Relaxed crystal structures

LaPd6ThS8 (Pm-3), relaxed in PBEsol:
{"group": "Pm-3", "cell": {"a": 6.671}, "sites": [["La", "1a", 0, 0, 0], ["Th", "1b", 0.5, 0.5, 0.5], ["Pd", "6f", 0.2576, 0, 0.5], ["S", "8i", 0.253, 0.253, 0.253]]}

LaPd6ThSe4S4 (P23), relaxed in r2SCAN:
{"group": "P23", "cell": {"a": 6.919}, "sites": [["La", "1a", 0, 0, 0], ["Th", "1b", 0.5, 0.5, 0.5], ["Pd", "6g", 0.2664, 0, 0.5], ["S", "4e", 0.2552, 0.2552, 0.2552], ["Se", "4e", 0.7483, 0.7483, 0.7483]]}

LaAgPd5ThS8 (Pmm2), relaxed in PBEsol:
{"group": "Pmm2", "cell": {"a": 6.791, "b": 6.748, "c": 6.609}, "sites": [["La", "1a", 0, 0, 0], ["Th", "1d", 0.5, 0.5, 0.4995], ["Ag", "1b", 0, 0.5, 0.2937], ["Pd", "1b", 0, 0.5, 0.74], ["Pd", "2e", 0.2732, 0, 0.5031], ["Pd", "2h", 0.5, 0.2403, -0.0013], ["S", "4i", 0.2626, 0.2435, 0.2537], ["S", "4i", 0.2531, 0.2538, 0.7472]]}

La2CuPd5S8 (Pmmm), relaxed in PBEsol:
{"group": "Pmmm", "cell": {"a": 6.681, "b": 6.654, "c": 13.364}, "sites": [["La", "1a", 0, 0, 0], ["La", "1c", 0, 0, 0.5], ["La", "2t", 0.5, 0.5, 0.2492], ["Cu", "2o", 0.5, 0.2593, 0], ["Pd", "2p", 0.5, 0.2504, 0.5], ["Pd", "4w", 0.2477, 0, 0.2504], ["Pd", "2r", 0, 0.5, 0.1285], ["Pd", "2r", 0, 0.5, 0.3759], ["S", "8A", 0.2513, 0.2501, 0.1241], ["S", "8A", 0.2504, 0.2505, 0.3752]]}

LaAgPd5ThS8 (Pmmm), relaxed in r2SCAN:
{"group": "Pmmm", "cell": {"a": 6.855, "b": 6.674, "c": 13.795}, "sites": [["La", "1a", 0, 0, 0], ["La", "1c", 0, 0, 0.5], ["Th", "2t", 0.5, 0.5, 0.252], ["Ag", "2o", 0.5, 0.275, 0], ["Pd", "2p", 0.5, 0.246, 0.5], ["Pd", "4w", 0.242, 0, 0.2577], ["Pd", "2r", 0, 0.5, 0.1465], ["Pd", "2r", 0, 0.5, 0.3765], ["S", "8A", 0.2433, 0.2514, 0.1357], ["S", "8A", 0.2553, 0.2548, 0.3765]]}

La2AgPd5S8 (Pmmm), relaxed in PBEsol:
{"group": "Pmmm", "cell": {"a": 6.797, "b": 6.609, "c": 13.592}, "sites": [["La", "1a", 0, 0, 0], ["La", "1c", 0, 0, 0.5], ["La", "2t", 0.5, 0.5, 0.2504], ["Ag", "2o", 0.5, 0.2704, 0], ["Pd", "2p", 0.5, 0.2517, 0.5], ["Pd", "4w", 0.2381, 0, 0.2577], ["Pd", "2r", 0, 0.5, 0.1446], ["Pd", "2r", 0, 0.5, 0.3799], ["S", "8A", 0.2394, 0.2474, 0.1336], ["S", "8A", 0.2513, 0.2535, 0.3784]]}

Pd3Bi2S2 (I213), relaxed in PBEsol:
{"group": "I2_13", "cell": {"a": 8.29}, "sites": [["Pd", "12b", 0.2777, 0, 0.25], ["Bi", "8a", 0.003, 0.003, 0.003], ["S", "8a", 0.2788, 0.2788, 0.2788]]}

La3Pd12ThS16 (Fm-3), relaxed in r2SCAN:
{"group": "Fm-3", "cell": {"a": 13.524}, "sites": [["Th", "4a", 0, 0, 0], ["La", "4b", 0.5, 0.5, 0.5], ["La", "8c", 0.25, 0.25, 0.25], ["Pd", "48h", 0, 0.25, 0.1237], ["S", "32f", 0.123, 0.123, 0.123], ["S", "32f", 0.3746, 0.3746, 0.3746]]}

Ac3Pd12ThS16 (Fm-3), relaxed in r2SCAN:
{"group": "Fm-3", "cell": {"a": 13.651}, "sites": [["Th", "4a", 0, 0, 0], ["Ac", "4b", 0.5, 0.5, 0.5], ["Ac", "8c", 0.25, 0.25, 0.25], ["Pd", "48h", 0, 0.2496, 0.1219], ["S", "32f", 0.1214, 0.1214, 0.1214], ["S", "32f", 0.3745, 0.3745, 0.3745]]}
